Relaxed crystal structures

Y3Ge6N11 (P4bm), relaxed in r2SCAN+rVV10:
{"group": "P4bm", "cell": {"a": 10.206, "c": 5.085}, "sites": [["Y", "2a", 0, 0, 0], ["Y", "4c", 0.1817, 0.6817, 0.0152], ["Ge", "4c", 0.3796, 0.8796, 0.0771], ["Ge", "8d", 0.078, 0.2087, 0.5619], ["N", "2b", 0.5, 0, 0.149], ["N", "4c", 0.3559, 0.8559, 0.7206], ["N", "8d", 0.082, 0.8162, 0.7083], ["N", "8d", 0.0846, 0.2122, 0.2005]]}

Pr3Si6N11 (P4bm), relaxed in r2SCAN+rVV10:
{"group": "P4bm", "cell": {"a": 10.11, "c": 4.845}, "sites": [["Pr", "2a", 0, 0, 0], ["Pr", "4c", 0.1816, 0.6816, 0.0198], ["Si", "4c", 0.383, 0.883, 0.0493], ["Si", "8d", 0.0784, 0.2096, 0.5396], ["N", "2b", 0.5, 0, 0.0803], ["N", "4c", 0.3473, 0.8473, 0.7026], ["N", "8d", 0.0751, 0.2309, 0.1862], ["N", "8d", 0.0802, 0.8209, 0.6483]]}

Sc3Ge6N11 (P4bm), relaxed in r2SCAN+rVV10:
{"group": "P4bm", "cell": {"a": 9.993, "c": 5.039}, "sites": [["Sc", "2a", 0, 0, 0], ["Sc", "4c", 0.1909, 0.6909, -0.0007], ["Ge", "4c", 0.3805, 0.8805, 0.0865], ["Ge", "8d", 0.0765, 0.2089, 0.5679], ["N", "2b", 0.5, 0, 0.1836], ["N", "4c", 0.3593, 0.8593, 0.7272], ["N", "8d", 0.0832, 0.8171, 0.7295], ["N", "8d", 0.0915, 0.2053, 0.2056]]}

Y3Sn6N11 (P4bm), relaxed in r2SCAN+rVV10:
{"group": "P4bm", "cell": {"a": 10.763, "c": 5.538}, "sites": [["Y", "2a", 0, 0, 0], ["Y", "4c", 0.1847, 0.6847, 0.0048], ["Sn", "4c", 0.3796, 0.8796, 0.0709], ["Sn", "8d", 0.0689, 0.2135, 0.5584], ["N", "2b", 0.5, 0, 0.2034], ["N", "4c", 0.3789, 0.8789, 0.703], ["N", "8d", 0.0907, 0.8192, 0.7413], ["N", "8d", 0.0968, 0.1976, 0.1921]]}

Sc3Si6N11 (P4bm), relaxed in r2SCAN+rVV10:
{"group": "P4bm", "cell": {"a": 9.672, "c": 4.806}, "sites": [["Sc", "2a", 0, 0, 0], ["Sc", "4c", 0.1881, 0.6881, -0.0013], ["Si", "4c", 0.3796, 0.8796, 0.0849], ["Si", "8d", 0.0806, 0.207, 0.5695], ["N", "2b", 0.5, 0, 0.1239], ["N", "4c", 0.3486, 0.8486, 0.7336], ["N", "8d", 0.0788, 0.8175, 0.7067], ["N", "8d", 0.085, 0.2152, 0.2132]]}

Y3Si6N11 (P4bm), relaxed in r2SCAN+rVV10:
{"group": "P4bm", "cell": {"a": 9.877, "c": 4.837}, "sites": [["Y", "2a", 0, 0, 0], ["Y", "4c", 0.1823, 0.6823, 0.0155], ["Si", "4c", 0.381, 0.881, 0.0693], ["Si", "8d", 0.0793, 0.2087, 0.5573], ["N", "2b", 0.5, 0, 0.1051], ["N", "4c", 0.349, 0.849, 0.7199], ["N", "8d", 0.08, 0.8186, 0.6796], ["N", "8d", 0.0788, 0.2232, 0.202]]}
